Relaxed crystal structures

Ba2BiTaO6 (C2/m), relaxed in HSE06:
{"group": "C2/m", "cell": {"a": 10.438, "b": 6.039, "c": 6.093, "beta": 125.25}, "sites": [["Ba", "4i", 0.2488, 0, 0.7434], ["Bi", "2a", 0, 0, 0], ["Ta", "2d", 0, 0.5, 0.5], ["O", "4i", 0.2713, 0, 0.2058], ["O", "8j", 0.0356, 0.2678, 0.3081]]}

LiBi(CO3)2 (C2), relaxed in HSE06:
{"group": "C2", "cell": {"a": 8.071, "b": 4.844, "c": 6.397, "beta": 105.71}, "sites": [["Bi", "2a", 0, 0.718, 0], ["Li", "2b", 0, 1.1276, 0.5], ["C", "4c", 0.2405, 0.2256, 0.2568], ["O", "4c", 0.122, 0.3264, 0.3244], ["O", "4c", 0.3851, 0.3498, 0.2829], ["O", "4c", 0.2218, 0.9975, 0.1443]]}

NaBi(CO3)2 (R32), relaxed in HSE06:
{"group": "R32", "cell": {"a": 4.982, "c": 18.005}, "sites": [["Na", "3a", 0, 0, 0], ["Bi", "3b", 0, 0, 0.5], ["C", "6c", 0, 0, 0.2464], ["O", "18f", 0.0059, 0.2599, 0.7537]]}

BiGa(BO3)2 (C2), relaxed in HSE06:
{"group": "C2", "cell": {"a": 7.342, "b": 5.866, "c": 7.065, "beta": 106.16}, "sites": [["Bi", "2a", 0, 0.718, 0], ["Ga", "2b", 0, 0.9404, 0.5], ["B", "4c", 0.2488, 0.1067, 0.2801], ["O", "4c", 0.1721, 0.1176, 0.4311], ["O", "4c", 0.393, 0.263, 0.28], ["O", "4c", 0.2047, 0.9663, 0.1191]]}

BiHC2O6 (C2), relaxed in HSE06:
{"group": "C2", "cell": {"a": 8.07, "b": 5.054, "c": 5.881, "beta": 87.61}, "sites": [["Bi", "2a", 0, 0.718, 0], ["H", "2b", 0, 0.3323, 0.5], ["C", "4c", 0.1827, 0.2047, 0.2552], ["O", "4c", 0.0398, 0.31, 0.3033], ["O", "4c", 0.316, 0.3014, 0.3192], ["O", "4c", 0.1894, 1.0037, 0.1182]]}

BiSc(BO3)2 (R32), relaxed in HSE06:
{"group": "R32", "cell": {"a": 4.854, "c": 16.964}, "sites": [["Bi", "3a", 0, 0, 0], ["Sc", "3b", 0, 0, 0.5], ["B", "6c", 0, 0, 0.2449], ["O", "18f", 0.0349, 0.2983, 0.2459]]}
